Relaxed surfaces of ZnZr6N4 (Cmcm)

Miller indices refer to the conventional cell with roughly a = 3.3 Å, b = 11.1 Å, c = 17.3 Å. A slab's termination, or an adsorbate's site, needn't be the most stable one. Unless it was free, the lattice is the bulk crystal's, which may come from another functional.

A (130) slab (40 N, 10 Zn and 60 Zr atoms), relaxed in r2SCAN:
110
Lattice="7.4345 0 0 0 17.141 0 0 0 27.4413" pbc="T T F"
Zn 1.192 4.285 7.376
Zr 3.912 4.285 7.822
Zr 6.57 2.486 7.91
Zr 6.57 6.085 7.91
N 4.446 2.07 8.128
N 4.446 6.5 8.128
N 0.027 0.666 8.587
Zr 2.306 1.406 8.55
Zr 2.306 7.165 8.55
N 0.027 7.905 8.587
Zr 5.233 0.044 8.996
Zr 5.233 8.527 8.996
N 2.963 9.21 9.021
N 2.963 16.501 9.021
Zr 0.676 9.826 9.366
N 5.976 10.661 9.42
N 5.976 15.051 9.42
Zr 0.676 15.886 9.366
Zr 3.813 11.09 9.696
Zn 1.69 12.856 9.717
Zr 3.813 14.621 9.696
Zr 6.451 12.856 9.805
Zn 6.562 4.285 9.947
Zr 1.802 4.285 10.095
Zr 4.438 2.617 10.386
Zr 4.438 5.953 10.386
N 2.237 2.078 10.614
N 2.237 6.492 10.614
Zr 0.023 1.427 10.871
Zr 0.023 7.144 10.871
N 5.244 0.67 11.118
N 5.244 7.901 11.118
Zr 2.993 8.574 11.293
Zr 2.993 17.137 11.293
N 0.732 9.234 11.475
N 0.732 16.478 11.475
Zr 5.925 9.952 11.703
Zr 5.925 15.76 11.703
N 3.748 10.652 11.891
N 3.748 15.059 11.891
Zr 1.572 11.203 12.145
Zr 1.572 14.509 12.145
Zr 4.215 12.856 12.26
Zn 6.855 12.856 12.502
Zn 4.272 4.285 12.555
Zr 6.961 4.285 12.658
Zr 2.168 2.574 12.772
Zr 2.168 5.996 12.772
N 0.005 2.083 13.097
N 0.005 6.487 13.097
Zr 5.26 1.393 13.346
Zr 5.26 7.177 13.346
N 3.01 0.675 13.526
N 3.01 7.895 13.526
Zr 0.769 0 13.721
Zr 0.769 8.571 13.721
N 5.961 9.246 13.915
N 5.961 16.466 13.915
Zr 3.711 9.964 14.095
Zr 3.711 15.748 14.095
N 1.532 10.654 14.344
N 1.532 15.058 14.344
Zr 6.803 11.145 14.67
Zr 6.803 14.567 14.67
Zr 2.01 12.856 14.783
Zn 2.117 4.285 14.939
Zn 4.7 12.856 14.886
Zr 4.757 4.285 15.181
Zr 7.4 2.632 15.297
Zr 7.4 5.938 15.297
N 5.224 2.082 15.55
N 5.224 6.489 15.55
Zr 3.047 1.381 15.738
Zr 3.047 7.189 15.738
N 0.806 0.663 15.967
N 0.806 7.907 15.967
Zr 5.979 0.004 16.149
Zr 5.979 8.567 16.149
N 3.728 9.24 16.323
N 3.728 16.471 16.323
Zr 1.515 9.997 16.571
Zr 1.515 15.714 16.571
N 6.735 10.649 16.827
N 6.735 15.063 16.827
Zr 4.533 11.188 17.055
Zr 4.533 14.524 17.055
Zr 7.17 12.856 17.346
Zn 2.409 12.856 17.494
Zr 2.521 4.285 17.636
Zr 5.159 2.52 17.745
Zn 7.282 4.285 17.724
Zr 5.159 6.051 17.745
N 2.995 2.09 18.021
N 2.995 6.48 18.021
Zr 0.861 1.255 18.076
Zr 0.861 7.315 18.076
N 6.009 0.64 18.42
N 6.009 7.931 18.42
Zr 3.739 8.614 18.446
Zr 3.739 17.097 18.446
N 1.51 9.236 18.854
Zr 6.665 9.976 18.891
Zr 6.665 15.735 18.891
N 1.51 16.475 18.854
N 4.526 10.641 19.313
N 4.526 15.071 19.313
Zr 2.402 11.056 19.531
Zr 2.402 14.655 19.531
Zr 5.06 12.856 19.62
Zn 0.345 12.856 20.066

A (001) slab (8 N, 2 Zn and 12 Zr atoms), relaxed in r2SCAN with the first 9 atoms held:
22
Lattice="3.3186 0 0 1.6593 5.522 0 0 0 30.422" pbc="T T F"
N 1.659 4.487 12.134
Zr 1.659 0.407 12.633
Zn 3.319 1.753 14.352
Zr 1.659 3.875 14.352
Zr 1.659 0.407 16.071
N 1.659 4.487 16.569
Zr 3.319 3.064 17.268
N 1.659 1.527 17.969
Zr 0 0 18.637
Zr 3.319 5.091 7.548
N 3.319 1.001 7.982
Zr 1.659 2.39 8.681
N 3.319 4.014 9.35
Zr 1.659 5.519 10.092
N 1.659 1.544 10.717
Zr 3.319 3.066 11.412
N 3.319 4.01 19.312
Zr 1.659 2.476 19.97
N 3.319 1.025 20.655
Zr 3.319 5.091 21.262
Zr 3.319 1.716 22.741
Zn 1.659 4.036 23.232
